Relaxed structures from a DFT study of aniline adsorbed on Si0.5Ge0.5(100)-(2×1), with one H on each dimer atom

They can include metastable forms and reference structures, such as a clean host or a free molecule. Learned potentials proposed many of the starting structures, and made any amorphous part.

A slab (C6Ge28H31NSi28), relaxed in r2SCAN+rVV10 with the first 32 atoms held:
94
Lattice="11.0667 0 0 0 11.0667 0 0 0 32" pbc="T T F"
H 3.598 0.842 5.015
H 9.121 0.841 5.006
H 4.704 1.916 5.021
H 10.257 1.954 5.036
H 0.807 3.582 5.037
H 6.372 3.599 5.017
H 1.93 4.685 5.029
H 7.483 4.721 5.046
H 9.133 6.326 5.044
H 3.584 6.371 5
H 4.724 7.489 5.036
H 10.237 7.505 5.044
H 0.831 9.102 5.049
H 6.342 9.119 5.042
H 1.928 10.234 5.017
H 7.467 10.225 5.018
Ge 2.767 0 5.959
Ge 8.3 0 5.959
Si 0 2.767 5.959
Ge 5.533 2.767 5.959
Ge 2.767 5.533 5.959
Si 8.3 5.533 5.959
Si 0 8.3 5.959
Si 5.533 8.3 5.959
Si 1.383 1.383 7.343
Ge 6.917 1.383 7.343
Si 4.15 4.15 7.343
Ge 9.683 4.15 7.343
Si 1.383 6.917 7.343
Si 6.917 6.917 7.343
Ge 4.15 9.683 7.343
Ge 9.683 9.683 7.343
Si 2.725 2.806 8.676
Si 0.053 5.512 8.702
Ge 5.534 5.532 8.721
Ge 2.755 8.274 8.74
Si 8.259 8.303 8.689
Si 5.549 11.049 8.715
Ge 11.065 0.044 8.76
Ge 8.331 2.74 8.787
Ge 4.121 1.387 9.989
Ge 9.67 6.9 9.985
Si 1.37 4.129 10.137
Si 6.93 4.16 10.062
Si 1.397 9.697 10.051
Si 9.715 1.399 10.227
Ge 4.16 6.914 10.222
Ge 6.906 9.669 10.168
Si 8.285 5.54 11.349
Si 2.77 11.05 11.347
Ge 5.527 2.785 11.378
Ge 11.056 8.323 11.365
Si 0.039 2.762 11.577
Ge 2.732 5.487 11.627
Si 5.535 8.305 11.633
Ge 8.339 11.063 11.635
Si 1.465 1.284 12.807
Ge 9.632 4.234 12.849
Si 6.991 6.838 12.825
Si 4.085 9.775 12.832
Ge 6.826 1.438 12.934
Ge 1.29 6.986 12.936
Si 9.782 9.613 12.908
Ge 4.212 4.072 12.98
Si 4.993 0.454 14.11
Si 6.072 5.083 14.102
Si 10.512 6.058 14.123
Ge 8.789 7.789 14.108
Ge 2.263 8.887 14.119
Si 0.508 10.602 14.066
Ge 3.249 2.158 14.155
Ge 7.777 3.325 14.16
H 5.346 0.032 15.498
H 5.779 5.543 15.49
H 10.824 5.672 15.532
H 8.361 8.15 15.54
H 0.17 11.017 15.46
H 2.779 2.438 15.579
H 8.186 2.993 15.607
H 2.662 8.568 15.573
N 2.809 5.662 16.436
H 1.942 6.176 16.469
H 3.615 6.263 16.492
C 2.86 4.502 17.196
H 0.724 4.254 17.277
H 5.009 4.457 17.308
C 1.685 3.825 17.543
C 4.09 3.938 17.556
C 1.745 2.606 18.201
C 4.137 2.716 18.211
C 2.968 2.034 18.532
H 0.822 2.097 18.455
H 5.101 2.294 18.472
H 3.01 1.08 19.042

A slab (C6Ge28H31NSi28), relaxed in r2SCAN+rVV10 with the first 32 atoms held:
94
Lattice="11.0667 0 0 0 11.0667 0 0 0 32" pbc="T T F"
H 3.598 0.842 5.015
H 9.121 0.841 5.006
H 4.704 1.916 5.021
H 10.257 1.954 5.036
H 0.807 3.582 5.037
H 6.372 3.599 5.017
H 1.93 4.685 5.029
H 7.483 4.721 5.046
H 9.133 6.326 5.044
H 3.584 6.371 5
H 4.724 7.489 5.036
H 10.237 7.505 5.044
H 0.831 9.102 5.049
H 6.342 9.119 5.042
H 1.928 10.234 5.017
H 7.467 10.225 5.018
Ge 2.767 0 5.959
Ge 8.3 0 5.959
Si 0 2.767 5.959
Ge 5.533 2.767 5.959
Ge 2.767 5.533 5.959
Si 8.3 5.533 5.959
Si 0 8.3 5.959
Si 5.533 8.3 5.959
Si 1.383 1.383 7.343
Ge 6.917 1.383 7.343
Si 4.15 4.15 7.343
Ge 9.683 4.15 7.343
Si 1.383 6.917 7.343
Si 6.917 6.917 7.343
Ge 4.15 9.683 7.343
Ge 9.683 9.683 7.343
Si 2.725 2.807 8.676
Si 0.052 5.513 8.702
Ge 5.533 5.533 8.721
Ge 2.754 8.274 8.739
Si 8.258 8.303 8.689
Si 5.549 11.049 8.715
Ge 11.064 0.045 8.76
Ge 8.33 2.741 8.786
Ge 4.121 1.388 9.988
Ge 9.668 6.901 9.985
Si 1.396 9.697 10.05
Si 1.369 4.13 10.137
Si 6.929 4.16 10.062
Si 9.714 1.4 10.226
Ge 4.159 6.914 10.222
Ge 6.905 9.669 10.168
Si 8.283 5.541 11.35
Si 2.769 11.05 11.345
Ge 5.526 2.786 11.378
Ge 11.055 8.325 11.364
Si 0.038 2.763 11.576
Ge 2.731 5.488 11.627
Si 5.534 8.304 11.633
Ge 8.338 11.064 11.633
Si 1.464 1.284 12.803
Ge 9.631 4.235 12.85
Si 6.988 6.838 12.826
Si 4.084 9.775 12.831
Ge 6.825 1.439 12.933
Ge 1.289 6.987 12.935
Si 9.78 9.615 12.907
Ge 4.211 4.072 12.981
Si 4.992 0.454 14.108
Si 6.071 5.082 14.105
Si 10.509 6.063 14.12
Ge 8.786 7.792 14.106
Ge 2.261 8.889 14.117
Si 0.507 10.603 14.065
Ge 3.247 2.156 14.151
Ge 7.776 3.325 14.161
H 5.344 0.031 15.496
H 5.779 5.537 15.496
H 10.818 5.684 15.531
H 8.361 8.152 15.538
H 0.17 11.019 15.459
H 2.775 2.431 15.574
H 8.185 2.992 15.607
H 2.661 8.57 15.571
N 2.787 5.678 16.396
H 1.929 6.207 16.4
H 3.602 6.264 16.484
H 0.647 4.301 17.139
C 2.788 4.516 17.154
C 1.588 3.857 17.447
H 4.928 4.435 17.356
C 3.991 3.931 17.565
C 1.599 2.634 18.101
C 3.99 2.706 18.215
H 0.658 2.138 18.309
C 2.798 2.041 18.482
H 4.934 2.267 18.517
H 2.802 1.084 18.987

A slab (C6Ge28H31NSi28), relaxed in r2SCAN+rVV10 with the first 32 atoms held:
94
Lattice="11.0667 0 0 0 11.0667 0 0 0 32" pbc="T T F"
H 3.598 0.842 5.015
H 9.121 0.841 5.006
H 4.704 1.916 5.021
H 10.257 1.954 5.036
H 0.807 3.582 5.037
H 6.372 3.599 5.017
H 1.93 4.685 5.029
H 7.483 4.721 5.046
H 9.133 6.326 5.044
H 3.584 6.371 5
H 4.724 7.489 5.036
H 10.237 7.505 5.044
H 0.831 9.102 5.049
H 6.342 9.119 5.042
H 1.928 10.234 5.017
H 7.467 10.225 5.018
Ge 2.767 0 5.959
Ge 8.3 0 5.959
Si 0 2.767 5.959
Ge 5.533 2.767 5.959
Ge 2.767 5.533 5.959
Si 8.3 5.533 5.959
Si 0 8.3 5.959
Si 5.533 8.3 5.959
Si 1.383 1.383 7.343
Ge 6.917 1.383 7.343
Si 4.15 4.15 7.343
Ge 9.683 4.15 7.343
Si 1.383 6.917 7.343
Si 6.917 6.917 7.343
Ge 4.15 9.683 7.343
Ge 9.683 9.683 7.343
Si 2.725 2.807 8.675
Si 0.054 5.512 8.701
Ge 5.533 5.533 8.722
Ge 2.753 8.276 8.741
Si 8.258 8.303 8.688
Si 5.549 11.049 8.714
Ge 11.063 0.045 8.761
Ge 8.329 2.741 8.787
Ge 4.121 1.388 9.988
Ge 9.669 6.9 9.981
Si 1.372 4.131 10.136
Si 6.929 4.161 10.063
Si 1.394 9.698 10.054
Si 9.712 1.399 10.227
Ge 4.16 6.917 10.223
Ge 6.904 9.667 10.167
Si 8.286 5.543 11.347
Si 2.771 11.052 11.348
Ge 5.525 2.785 11.379
Ge 11.052 8.322 11.364
Si 0.036 2.767 11.571
Ge 2.732 5.49 11.627
Si 5.537 8.304 11.637
Ge 8.334 11.061 11.634
Si 1.457 1.287 12.802
Ge 9.631 4.234 12.846
Si 6.993 6.834 12.826
Si 4.083 9.775 12.836
Ge 6.827 1.441 12.935
Ge 1.284 6.983 12.935
Si 9.774 9.609 12.907
Ge 4.227 4.091 12.98
Si 4.992 0.456 14.112
Ge 3.25 2.171 14.133
Si 6.086 5.087 14.12
Si 10.51 6.054 14.128
Ge 8.786 7.785 14.114
Ge 2.252 8.889 14.11
Si 0.5 10.603 14.056
Ge 7.779 3.325 14.16
H 5.334 0.042 15.505
H 5.807 5.541 15.503
H 10.829 5.658 15.534
H 8.357 8.147 15.545
H 0.165 11.017 15.452
H 2.773 2.456 15.567
H 8.197 2.983 15.6
H 2.631 8.581 15.569
N 2.595 5.474 16.414
H 2.047 6.319 16.439
H 2.029 4.645 16.503
C 3.768 5.491 17.157
H 3.932 7.636 17.16
H 3.9 3.351 17.34
C 4.387 4.298 17.547
C 4.404 6.703 17.452
C 5.637 6.715 18.084
C 5.622 4.321 18.178
H 6.114 7.665 18.295
C 6.264 5.526 18.444
H 6.087 3.385 18.464
H 7.229 5.539 18.934

A slab (C6Ge28H31NSi28), relaxed in r2SCAN+rVV10 with the first 32 atoms held:
94
Lattice="11.0667 0 0 0 11.0667 0 0 0 32" pbc="T T F"
H 3.598 0.842 5.015
H 9.121 0.841 5.006
H 4.704 1.916 5.021
H 10.257 1.954 5.036
H 0.807 3.582 5.037
H 6.372 3.599 5.017
H 1.93 4.685 5.029
H 7.483 4.721 5.046
H 9.133 6.326 5.044
H 3.584 6.371 5
H 4.724 7.489 5.036
H 10.237 7.505 5.044
H 0.831 9.102 5.049
H 6.342 9.119 5.042
H 1.928 10.234 5.017
H 7.467 10.225 5.018
Ge 2.767 0 5.959
Ge 8.3 0 5.959
Si 0 2.767 5.959
Ge 5.533 2.767 5.959
Ge 2.767 5.533 5.959
Si 8.3 5.533 5.959
Si 0 8.3 5.959
Si 5.533 8.3 5.959
Si 1.383 1.383 7.343
Ge 6.917 1.383 7.343
Si 4.15 4.15 7.343
Ge 9.683 4.15 7.343
Si 1.383 6.917 7.343
Si 6.917 6.917 7.343
Ge 4.15 9.683 7.343
Ge 9.683 9.683 7.343
Si 2.725 2.807 8.674
Si 0.049 5.515 8.702
Ge 5.533 5.533 8.721
Ge 2.75 8.279 8.742
Si 8.259 8.304 8.689
Si 5.553 11.047 8.712
Ge 11.063 0.045 8.761
Ge 8.332 2.738 8.786
Ge 4.122 1.384 9.979
Ge 9.668 6.905 9.988
Si 1.364 4.128 10.131
Si 6.932 4.159 10.058
Si 1.391 9.7 10.059
Si 9.712 1.396 10.232
Ge 4.16 6.921 10.219
Ge 6.911 9.672 10.17
Si 8.282 5.54 11.348
Si 2.774 11.057 11.346
Ge 5.535 2.772 11.366
Ge 11.042 8.334 11.376
Si 0.036 2.762 11.576
Ge 2.723 5.494 11.609
Si 5.538 8.311 11.631
Ge 8.343 11.058 11.65
Si 1.461 1.282 12.806
Ge 9.634 4.239 12.848
Si 6.989 6.84 12.824
Si 4.082 9.773 12.832
Ge 6.827 1.436 12.943
Ge 4.216 4.077 12.938
Ge 1.285 6.989 12.926
Si 9.782 9.62 12.943
Si 4.98 0.462 14.106
Ge 3.245 2.182 14.139
Ge 7.761 3.344 14.143
Si 6.051 5.091 14.094
Si 10.523 6.05 14.133
Ge 8.792 7.774 14.111
Ge 2.27 8.875 14.12
Si 0.531 10.597 14.076
H 5.312 0.048 15.505
H 5.717 5.504 15.49
H 10.855 5.651 15.534
H 8.321 8.091 15.539
H 0.255 11.043 15.463
H 2.816 2.518 15.576
H 8.143 3.045 15.604
H 2.676 8.534 15.564
N 8.176 0.01 16.393
H 7.658 0.875 16.39
H 7.58 10.272 16.506
C 9.344 0.008 17.144
H 9.587 2.144 17.087
C 10.021 1.204 17.408
H 9.397 8.938 17.387
C 9.917 9.871 17.571
C 0.185 1.188 18.047
H 0.696 2.126 18.233
C 0.083 9.867 18.206
C 0.767 11.055 18.442
H 0.513 8.923 18.52
H 1.731 11.047 18.935
